Relaxed crystal structures

CsCr2F6 (Imma), relaxed in HSE06:
{"group": "Imma", "cell": {"a": 7.305, "b": 7.476, "c": 10.79}, "sites": [["Cs", "4e", 0, 0.25, 0.6249], ["Cr", "4a", 0, 0, 0], ["Cr", "4c", 0.25, 0.25, 0.25], ["F", "4e", 0, 0.25, 0.9537], ["F", "4e", 0, 0.25, 0.3186], ["F", "16j", 0.1852, 0.0378, 0.1208]]}

NiMn2F6 (P-31m), relaxed in r2SCAN:
{"group": "P-31m", "cell": {"a": 5.309, "c": 4.388}, "sites": [["Ni", "1a", 0, 0, 0], ["Mn", "2d", "1/3", "2/3", 0.5], ["F", "6k", 0.3212, 0, 0.2508]]}

CoMn2F6 (P-31m), relaxed in r2SCAN:
{"group": "P-31m", "cell": {"a": 5.359, "c": 4.396}, "sites": [["Co", "1a", 0, 0, 0], ["Mn", "2d", "1/3", "2/3", 0.5], ["F", "6k", 0.3246, 0, 0.2511]]}

Mn2VF6 (P-31m), relaxed in HSE06:
{"group": "P-31m", "cell": {"a": 5.418, "c": 4.489}, "sites": [["V", "1a", 0, 0, 0], ["Mn", "2d", "1/3", "2/3", 0.5], ["F", "6k", 0.3277, 0, 0.2566]]}

LiCr2F6 (C2/c), relaxed in r2SCAN:
{"group": "C2/c", "cell": {"a": 4.908, "b": 8.846, "c": 9.141, "beta": 88.88}, "sites": [["Li", "4e", 0, 0.6779, 0.25], ["Cr", "4a", 0, 0, 0], ["Cr", "4e", 0, 0.3466, 0.25], ["F", "8f", 0.1718, 0.1934, 0.1376], ["F", "8f", 0.1695, 0.5061, 0.1327], ["F", "8f", 0.6812, 0.3468, 0.1294]]}
